Crystal record: Cu2NiAl2B2 (Cmmm)

This crystal was built from Mn2CoAl2B2 (Cmmm; itself a constructed crystal) by replacing Co by Ni, then replacing Mn by Cu.

How was it computed?
VASP relaxed the cell in PBEsol, with PBE PAW potentials (B, Al, Ni, Cu), a 520 eV cutoff, Gaussian smearing of 0.1 eV. A copy was also relaxed with the machine-learned potential SevenNet-l3i5.

Computing times, on virtual CPUs of a shared AMD EPYC server
Method | k-points | One run
PBEsol (VASP) | 13×13×13 | 2.7 min on 4 CPUs
r2SCAN (VASP) | 13×13×13 | 5.8 min on 8 CPUs
OFR2 (VASP) | 13×13×13 | 2.3 min on 8 CPUs
RPA@r2SCAN (VASP) | n/a | 2.3 h on 16 CPUs
SevenNet-l3i5 | n/a | under 1 s on 1 CPU
One run is the wall time to compute the 7-atom cell from scratch, at fixed geometry with those k-points, plus any analysis of its bands, orbitals and charges, which differs between methods. The RPA's time for a cell covers about twenty starts of its program, on the primitive cell and several k-meshes, which count as one run.

The properties listed below are for a state with no moment on Ni. The density of states is a broadened average over interpolated bands, and can be 20% or more from the value at the Fermi level itself.

Where are the atoms?
data_Cu2NiAl2B2
_symmetry_space_group_name_H-M 'Cmmm'
_symmetry_Int_Tables_number 65
_cell_length_a 3.014
_cell_length_b 15.789
_cell_length_c 3.138
_cell_angle_alpha 90
_cell_angle_beta 90
_cell_angle_gamma 90
loop_
_atom_site_label
_atom_site_fract_x
_atom_site_fract_y
_atom_site_fract_z
B1 0 0.2717 0.5
Al1 0 0.4176 0.5
Cu1 0 0.1738 0
Ni1 0 0 0

What does the calculation predict?
Property | PBEsol | SevenNet-l3i5
Formation energy (eV/atom) | −0.055 | −0.126
Volume per atom (Å³) | 10.67 | 10.75
Bulk modulus (GPa) | n/a | 153
Density of states at E_F (states/eV per atom) | 0.31 | n/a

It has no band gap in PBEsol.

What is known of its stability?
At 0 K, SevenNet-l3i5 finds a vibration that is very soft or unstable. The RPA's numerical error is about 5 meV per atom in a crystal with a clear gap and 15 in one without, or at times three times that, so it doesn't resolve smaller differences. Its formation energies count from magnetic elements whose own energies can be 0.1 to 0.2 eV per atom off. In RPA@r2SCAN (VASP), at the PBEsol geometry and so with some strain energy, this crystal's formation energy from the elements is −0.012 eV/atom.